Relaxed structures from a DFT study of interstitial Cu at the Lomer edge dislocation in Ge (Fd-3m)

They can include metastable forms and reference structures, such as a clean host or a free molecule. Learned potentials proposed many of the starting structures, and made any amorphous part.

The defect in the dipole's cell (CuGe560, charge +1), relaxed in r2SCAN:
561
Lattice="19.962 -20.1924 -2.0262 19.9653 20.1924 1.9898 0 0 16.0607" pbc="T T T"
Ge 20.065 -18.03 -0.014
Ge 22.166 -16.584 -0.019
Ge 18.207 -16.519 -0.008
Ge 20.49 -12.265 -0.017
Ge 24.499 -12.265 -0.021
Ge 16.582 -12.214 -0.017
Ge 12.654 -12.093 -0.017
Ge 14.656 -10.769 -0.017
Ge 18.554 -10.795 -0.017
Ge 22.497 -10.816 -0.02
Ge 26.566 -10.841 -0.021
Ge 8.646 -6.778 -0.01
Ge 12.636 -6.776 -0.014
Ge 16.507 -6.613 -0.015
Ge 20.375 -6.496 -0.018
Ge 24.4 -6.458 -0.017
Ge 28.522 -6.316 -0.009
Ge 32.64 -6.292 -0.028
Ge 10.64 -5.477 -0.011
Ge 6.784 -5.269 -0.009
Ge 14.498 -5.268 -0.013
Ge 18.339 -5.059 -0.017
Ge 22.311 -5.036 -0.018
Ge 26.363 -4.961 -0.016
Ge 34.824 -4.971 -0.006
Ge 30.555 -4.777 -0.002
Ge 9.398 -1.313 -0.01
Ge 11.887 -1.313 -0.011
Ge 5.649 -0.823 -0.004
Ge 15.639 -0.821 -0.015
Ge 1.632 -0.746 -0.001
Ge 19.661 -0.746 -0.016
Ge 23.684 -0.695 -0.016
Ge 37.543 -0.697 -0.03
Ge 27.738 -0.564 -0.013
Ge 33.604 -0.514 0.035
Ge 19.699 -19.44 1.991
Ge 22.34 -15.151 1.989
Ge 18.37 -15.115 1.999
Ge 20.404 -13.686 1.992
Ge 24.428 -13.732 1.987
Ge 16.509 -13.593 1.984
Ge 10.642 -9.434 1.993
Ge 14.654 -9.429 1.991
Ge 18.55 -9.402 1.991
Ge 22.49 -9.367 1.989
Ge 26.558 -9.343 1.992
Ge 30.601 -9.325 1.985
Ge 8.63 -8.109 1.997
Ge 12.651 -8.106 1.993
Ge 16.578 -7.983 1.992
Ge 20.476 -7.921 1.991
Ge 24.487 -7.92 1.991
Ge 28.567 -7.827 1.996
Ge 10.642 -4.176 1.997
Ge 6.873 -3.908 1.999
Ge 14.413 -3.907 1.995
Ge 18.157 -3.642 1.99
Ge 22.132 -3.602 1.989
Ge 26.237 -3.497 1.989
Ge 34.979 -3.497 1.988
Ge 30.588 -3.22 1.981
Ge 8.871 -2.599 1.997
Ge 12.413 -2.601 1.997
Ge 5.199 -2.219 2.003
Ge 16.086 -2.218 1.993
Ge 20.03 -2.153 1.991
Ge 24.043 -2.11 1.991
Ge 37.171 -2.109 1.979
Ge 28.202 -1.969 1.99
Ge 33.012 -1.973 1.987
Ge 8.28 1.974 2.003
Ge 13.009 1.973 1.996
Ge 4.118 2.117 2.007
Ge 17.174 2.115 1.992
Ge 21.191 2.158 1.99
Ge 25.133 2.222 1.994
Ge 36.112 2.261 2.007
Ge 28.843 2.562 1.966
Ge 32.368 2.552 1.973
Ge 10.643 3.246 2.001
Ge 6.311 3.502 2.003
Ge 14.977 3.5 1.997
Ge 19.088 3.605 1.992
Ge 23.067 3.646 1.991
Ge 26.836 3.88 1.967
Ge 34.373 3.88 1.96
Ge 30.607 4.143 1.953
Ge 8.618 7.835 2.003
Ge 12.668 7.835 2
Ge 16.75 7.925 1.996
Ge 20.765 7.919 1.989
Ge 24.669 7.973 1.98
Ge 28.598 8.094 1.976
Ge 10.642 9.345 2.003
Ge 14.68 9.352 1.999
Ge 18.754 9.37 1.993
Ge 22.696 9.394 1.984
Ge 26.593 9.418 1.98
Ge 30.607 9.423 1.975
Ge 24.741 13.577 1.982
Ge 16.839 13.731 1.999
Ge 20.868 13.696 1.989
Ge 22.906 15.131 1.987
Ge 18.929 15.157 1.992
Ge 20.059 -18.03 3.998
Ge 22.162 -16.586 3.995
Ge 18.182 -16.544 3.996
Ge 20.491 -12.262 3.998
Ge 24.499 -12.266 3.996
Ge 16.576 -12.219 3.993
Ge 12.651 -12.099 3.995
Ge 14.653 -10.772 3.996
Ge 18.55 -10.799 3.996
Ge 22.498 -10.815 3.997
Ge 26.565 -10.843 3.998
Ge 8.647 -6.778 4.005
Ge 12.637 -6.776 4.001
Ge 16.51 -6.612 4
Ge 20.382 -6.494 3.997
Ge 24.414 -6.451 3.995
Ge 28.551 -6.295 3.995
Ge 32.658 -6.295 3.992
Ge 10.641 -5.477 4.004
Ge 6.784 -5.269 4.006
Ge 14.5 -5.268 4.002
Ge 18.343 -5.059 3.998
Ge 22.321 -5.035 3.997
Ge 26.385 -4.956 3.996
Ge 34.826 -4.961 3.993
Ge 30.606 -4.758 4
Ge 9.398 -1.312 4.005
Ge 11.888 -1.313 4.004
Ge 5.644 -0.822 4.012
Ge 15.643 -0.821 4
Ge 1.618 -0.745 4.014
Ge 19.67 -0.746 3.999
Ge 23.706 -0.694 3.998
Ge 37.512 -0.69 3.984
Ge 27.807 -0.558 3.998
Ge 33.409 -0.554 3.994
Ge 7.869 0.558 4.01
Ge 13.416 0.558 4.003
Ge 3.771 0.697 4.014
Ge 17.516 0.698 3.999
Ge 21.552 0.75 3.997
Ge 25.582 0.821 3.997
Ge 35.64 0.827 3.984
Ge 29.356 1.293 3.989
Ge 31.849 1.287 3.993
Ge 10.644 4.782 4.009
Ge 6.439 4.964 4.012
Ge 14.849 4.963 4.004
Ge 18.913 5.039 4
Ge 22.892 5.059 3.997
Ge 26.752 5.247 3.978
Ge 34.459 5.251 3.971
Ge 30.612 5.449 3.97
Ge 8.594 6.317 4.011
Ge 12.693 6.316 4.008
Ge 16.822 6.458 4.004
Ge 20.855 6.495 3.998
Ge 24.739 6.597 3.984
Ge 28.614 6.754 3.977
Ge 32.601 6.762 3.975
Ge 18.759 10.819 4.002
Ge 22.699 10.788 3.992
Ge 26.594 10.758 3.987
Ge 14.68 10.859 4.005
Ge 24.671 12.206 3.99
Ge 16.758 12.269 4.007
Ge 20.77 12.269 3.996
Ge 12.663 12.38 4.009
Ge 23.094 16.549 3.995
Ge 19.12 16.59 4
Ge 21.221 18.039 3.996
Ge 19.698 -19.441 6.003
Ge 22.34 -15.151 6.003
Ge 18.366 -15.12 5.997
Ge 20.402 -13.69 6
Ge 24.429 -13.732 6.003
Ge 16.516 -13.584 6.004
Ge 10.642 -9.436 6.008
Ge 14.654 -9.431 6.004
Ge 18.55 -9.403 6.003
Ge 22.495 -9.364 6.002
Ge 26.567 -9.333 6.003
Ge 30.606 -9.323 6.001
Ge 8.63 -8.11 6.011
Ge 12.651 -8.108 6.007
Ge 16.578 -7.984 6.006
Ge 20.478 -7.922 6.003
Ge 24.494 -7.915 6.003
Ge 28.581 -7.813 6.006
Ge 10.642 -4.176 6.011
Ge 6.872 -3.908 6.013
Ge 14.415 -3.907 6.01
Ge 18.161 -3.642 6.005
Ge 22.14 -3.601 6.004
Ge 26.253 -3.494 6.002
Ge 34.962 -3.494 5.996
Ge 30.605 -3.226 6.009
Ge 8.871 -2.6 6.012
Ge 12.414 -2.602 6.011
Ge 5.197 -2.22 6.018
Ge 16.088 -2.218 6.008
Ge 20.035 -2.154 6.006
Ge 24.054 -2.112 6.004
Ge 37.16 -2.111 5.989
Ge 28.224 -1.971 6.004
Ge 32.989 -1.974 5.997
Ge 8.278 1.974 6.018
Ge 13.01 1.974 6.011
Ge 4.114 2.116 6.021
Ge 17.175 2.115 6.007
Ge 21.194 2.158 6.004
Ge 25.145 2.219 6.002
Ge 36.074 2.228 5.987
Ge 28.833 2.593 5.991
Ge 32.383 2.593 5.988
Ge 10.643 3.246 6.016
Ge 6.309 3.501 6.019
Ge 14.978 3.5 6.012
Ge 19.09 3.605 6.008
Ge 23.073 3.641 6.003
Ge 26.83 3.897 5.993
Ge 34.384 3.9 5.986
Ge 30.608 4.163 5.987
Ge 8.619 7.836 6.019
Ge 12.668 7.836 6.016
Ge 16.749 7.927 6.011
Ge 20.765 7.92 6.005
Ge 24.672 7.969 5.994
Ge 28.599 8.088 5.987
Ge 10.643 9.346 6.02
Ge 14.68 9.354 6.014
Ge 18.755 9.37 6.01
Ge 22.699 9.392 5.998
Ge 26.595 9.414 5.992
Ge 30.605 9.42 5.989
Ge 24.741 13.577 5.997
Ge 16.838 13.738 6.012
Ge 20.868 13.696 6.005
Ge 22.906 15.131 6.002
Ge 18.929 15.157 6.007
Ge 20.063 -18.029 8.008
Ge 22.165 -16.586 8.009
Ge 18.197 -16.53 8.002
Ge 20.491 -12.264 8.008
Ge 24.502 -12.262 8.01
Ge 16.582 -12.213 8.011
Ge 12.654 -12.093 8.012
Ge 14.656 -10.769 8.013
Ge 18.555 -10.795 8.012
Ge 22.498 -10.816 8.007
Ge 26.571 -10.835 8.012
Ge 8.647 -6.779 8.019
Ge 12.637 -6.777 8.015
Ge 16.51 -6.613 8.014
Ge 20.382 -6.495 8.01
Ge 24.416 -6.45 8.01
Ge 28.553 -6.293 8.015
Ge 32.66 -6.293 8.01
Ge 10.641 -5.478 8.018
Ge 6.785 -5.27 8.02
Ge 14.5 -5.269 8.016
Ge 18.344 -5.06 8.012
Ge 22.321 -5.035 8.011
Ge 26.387 -4.954 8.01
Ge 34.826 -4.956 8.003
Ge 30.608 -4.76 8.02
Ge 9.398 -1.312 8.019
Ge 11.888 -1.313 8.019
Ge 5.643 -0.822 8.026
Ge 15.643 -0.821 8.015
Ge 1.617 -0.745 8.027
Ge 19.672 -0.746 8.013
Ge 23.71 -0.693 8.01
Ge 37.509 -0.688 7.992
Ge 27.813 -0.552 8.006
Ge 33.407 -0.547 7.993
Ge 7.869 0.557 8.024
Ge 13.417 0.557 8.018
Ge 3.771 0.697 8.028
Ge 17.517 0.697 8.014
Ge 21.555 0.749 8.011
Ge 25.586 0.822 8.008
Ge 35.636 0.83 7.991
Ge 29.362 1.3 7.994
Ge 31.855 1.302 7.992
Ge 10.644 4.783 8.024
Ge 6.44 4.965 8.026
Ge 14.849 4.964 8.02
Ge 18.912 5.04 8.014
Ge 22.893 5.058 8.009
Ge 26.747 5.257 8.002
Ge 34.47 5.265 7.992
Ge 30.608 5.467 7.995
Ge 8.595 6.318 8.027
Ge 12.693 6.317 8.024
Ge 16.82 6.461 8.019
Ge 20.855 6.493 8.012
Ge 24.735 6.602 8.005
Ge 28.61 6.763 7.999
Ge 32.603 6.767 7.995
Ge 18.759 10.822 8.016
Ge 22.701 10.787 8.006
Ge 26.596 10.755 8.001
Ge 14.684 10.858 8.023
Ge 24.672 12.205 8.003
Ge 16.758 12.273 8.02
Ge 20.771 12.268 8.01
Ge 12.669 12.377 8.027
Ge 23.091 16.549 8.01
Ge 19.113 16.592 8.014
Ge 21.217 18.038 8.011
Ge 19.712 -19.436 10.017
Ge 22.342 -15.151 10.016
Ge 18.371 -15.115 10.011
Ge 20.405 -13.686 10.015
Ge 24.43 -13.731 10.015
Ge 16.518 -13.582 10.02
Ge 10.642 -9.434 10.024
Ge 14.656 -9.43 10.021
Ge 18.551 -9.402 10.02
Ge 22.492 -9.368 10.015
Ge 26.568 -9.329 10.022
Ge 30.604 -9.318 10.02
Ge 8.63 -8.109 10.027
Ge 12.652 -8.107 10.023
Ge 16.579 -7.983 10.021
Ge 20.478 -7.921 10.018
Ge 24.489 -7.918 10.015
Ge 28.581 -7.804 10.028
Ge 10.642 -4.176 10.026
Ge 6.873 -3.908 10.028
Ge 14.414 -3.908 10.024
Ge 18.159 -3.642 10.019
Ge 22.136 -3.601 10.017
Ge 26.247 -3.492 10.015
Ge 34.971 -3.489 10.006
Ge 30.602 -3.202 10.02
Ge 8.872 -2.6 10.026
Ge 12.414 -2.602 10.026
Ge 5.199 -2.22 10.032
Ge 16.087 -2.218 10.022
Ge 20.033 -2.154 10.02
Ge 24.049 -2.11 10.017
Ge 37.168 -2.109 9.997
Ge 28.215 -1.965 10.014
Ge 33.004 -1.963 10.001
Ge 8.28 1.974 10.032
Ge 13.01 1.974 10.025
Ge 4.117 2.116 10.035
Ge 17.175 2.115 10.021
Ge 21.193 2.158 10.017
Ge 25.142 2.221 10.013
Ge 36.097 2.251 9.977
Ge 28.838 2.587 10.002
Ge 32.384 2.597 9.993
Ge 10.644 3.246 10.03
Ge 6.311 3.502 10.033
Ge 14.978 3.5 10.027
Ge 19.089 3.605 10.021
Ge 23.071 3.643 10.017
Ge 26.833 3.892 10.01
Ge 34.387 3.903 9.999
Ge 30.607 4.165 10.004
Ge 8.62 7.838 10.035
Ge 12.668 7.838 10.032
Ge 16.748 7.928 10.028
Ge 20.765 7.919 10.018
Ge 24.669 7.973 10.013
Ge 28.597 8.094 10.007
Ge 10.643 9.35 10.036
Ge 14.678 9.358 10.033
Ge 18.755 9.369 10.022
Ge 22.697 9.394 10.015
Ge 26.593 9.418 10.01
Ge 30.606 9.422 10.006
Ge 24.741 13.576 10.011
Ge 16.837 13.74 10.026
Ge 20.869 13.696 10.019
Ge 22.906 15.13 10.016
Ge 18.929 15.156 10.02
Ge 33.488 -0.483 11.949
Ge 20.067 -18.029 12.025
Ge 22.168 -16.583 12.024
Ge 18.206 -16.521 12.021
Ge 20.491 -12.265 12.026
Ge 24.5 -12.265 12.024
Ge 16.582 -12.214 12.028
Ge 12.655 -12.093 12.029
Ge 14.657 -10.768 12.029
Ge 18.554 -10.795 12.029
Ge 22.497 -10.816 12.024
Ge 26.567 -10.84 12.024
Ge 8.647 -6.778 12.034
Ge 12.636 -6.776 12.031
Ge 16.508 -6.613 12.029
Ge 20.378 -6.495 12.025
Ge 24.405 -6.456 12.021
Ge 28.549 -6.276 12.042
Ge 32.646 -6.274 12.042
Ge 10.64 -5.477 12.034
Ge 6.784 -5.269 12.035
Ge 14.499 -5.268 12.031
Ge 18.341 -5.059 12.028
Ge 22.314 -5.035 12.025
Ge 26.368 -4.957 12.021
Ge 34.832 -4.969 11.999
Ge 9.398 -1.313 12.034
Ge 11.888 -1.313 12.034
Ge 5.647 -0.822 12.04
Ge 15.641 -0.821 12.029
Ge 1.627 -0.745 12.041
Ge 19.666 -0.746 12.027
Ge 23.698 -0.693 12.023
Ge 37.531 -0.688 11.999
Ge 27.786 -0.551 12.016
Ge 7.871 0.558 12.039
Ge 13.416 0.558 12.032
Ge 3.776 0.698 12.042
Ge 17.514 0.698 12.028
Ge 21.548 0.751 12.025
Ge 25.571 0.826 12.021
Ge 35.694 0.869 11.982
Ge 29.362 1.284 12.007
Ge 31.864 1.304 12.002
Ge 10.645 4.783 12.038
Ge 6.44 4.965 12.041
Ge 14.849 4.963 12.034
Ge 18.912 5.039 12.029
Ge 22.892 5.059 12.024
Ge 26.749 5.255 12.017
Ge 34.471 5.266 12.006
Ge 30.611 5.467 12.011
Ge 8.595 6.317 12.041
Ge 12.693 6.317 12.038
Ge 16.821 6.459 12.033
Ge 20.855 6.494 12.027
Ge 24.736 6.601 12.02
Ge 28.611 6.763 12.016
Ge 32.605 6.77 12.01
Ge 18.76 10.819 12.03
Ge 22.699 10.788 12.022
Ge 26.595 10.758 12.018
Ge 14.679 10.865 12.044
Ge 24.671 12.207 12.019
Ge 16.76 12.269 12.03
Ge 20.77 12.269 12.025
Ge 23.094 16.548 12.024
Ge 19.118 16.591 12.027
Ge 21.22 18.039 12.024
Ge 30.591 -4.702 12.051
Ge 12.661 12.392 12.051
Ge 19.718 -19.435 14.036
Ge 22.341 -15.151 14.034
Ge 18.369 -15.117 14.036
Ge 20.404 -13.687 14.034
Ge 24.429 -13.732 14.031
Ge 16.517 -13.584 14.037
Ge 10.642 -9.433 14.039
Ge 14.655 -9.429 14.037
Ge 18.551 -9.401 14.036
Ge 22.491 -9.367 14.032
Ge 26.561 -9.337 14.031
Ge 30.601 -9.324 14.032
Ge 8.63 -8.108 14.042
Ge 12.652 -8.106 14.039
Ge 16.579 -7.983 14.037
Ge 20.477 -7.92 14.035
Ge 24.489 -7.917 14.032
Ge 28.572 -7.817 14.035
Ge 10.641 -4.177 14.042
Ge 6.875 -3.909 14.043
Ge 14.41 -3.908 14.04
Ge 18.147 -3.643 14.035
Ge 22.105 -3.606 14.033
Ge 35.063 -3.558 14.027
Ge 26.156 -3.516 14.031
Ge 8.872 -2.599 14.042
Ge 12.411 -2.601 14.042
Ge 5.204 -2.218 14.048
Ge 16.08 -2.217 14.038
Ge 20.015 -2.153 14.036
Ge 24.003 -2.109 14.034
Ge 37.204 -2.1 14.013
Ge 28.073 -1.969 14.036
Ge 33.338 -1.827 14.004
Ge 8.28 1.974 14.047
Ge 13.009 1.973 14.041
Ge 17.174 2.115 14.037
Ge 21.192 2.158 14.033
Ge 25.138 2.221 14.029
Ge 36.106 2.262 13.995
Ge 28.844 2.587 14.002
Ge 32.391 2.594 13.998
Ge 10.644 3.246 14.045
Ge 6.312 3.502 14.048
Ge 14.978 3.5 14.042
Ge 19.089 3.605 14.037
Ge 23.069 3.644 14.032
Ge 26.832 3.89 14.025
Ge 34.391 3.908 14.016
Ge 30.613 4.163 14.019
Ge 8.619 7.836 14.049
Ge 12.668 7.836 14.046
Ge 16.75 7.926 14.041
Ge 20.765 7.92 14.034
Ge 24.669 7.973 14.027
Ge 28.597 8.096 14.022
Ge 10.642 9.347 14.049
Ge 14.68 9.352 14.045
Ge 18.754 9.37 14.038
Ge 22.697 9.394 14.03
Ge 26.593 9.419 14.026
Ge 30.607 9.423 14.022
Ge 24.741 13.577 14.027
Ge 16.843 13.731 14.037
Ge 20.87 13.696 14.034
Ge 22.907 15.131 14.031
Ge 18.931 15.157 14.034
Ge 30.395 -3.184 14.109
Ge 4.119 2.116 14.051
Cu 31.294 -1.105 15
Ge 13.414 0.558 16.048
Ge 17.511 0.698 16.045
Ge 21.54 0.751 16.042
Ge 25.547 0.833 16.046
Ge 35.757 0.916 16.038
Ge 29.333 1.254 15.992
Ge 31.871 1.258 15.978
Ge 14.849 4.962 16.05
Ge 18.913 5.038 16.045
Ge 22.893 5.058 16.04
Ge 26.75 5.254 16.03
Ge 34.471 5.262 16.027
Ge 30.611 5.467 16.023
Ge 16.821 6.458 16.049
Ge 20.855 6.493 16.043
Ge 24.736 6.6 16.034
Ge 28.611 6.763 16.029
Ge 32.606 6.768 16.026
Ge 18.759 10.821 16.046
Ge 22.699 10.789 16.037
Ge 26.594 10.759 16.033
Ge 24.67 12.207 16.035
Ge 16.756 12.271 16.048
Ge 20.77 12.269 16.041
Ge 23.102 16.547 16.04
Ge 19.141 16.587 16.044
Ge 21.234 18.042 16.04
Ge 7.872 0.558 16.055
Ge 3.779 0.699 16.059
Ge 10.644 4.782 16.054
Ge 6.44 4.964 16.056
Ge 8.595 6.317 16.056
Ge 12.693 6.316 16.053
Ge 14.682 10.857 16.053
Ge 12.665 12.376 16.057
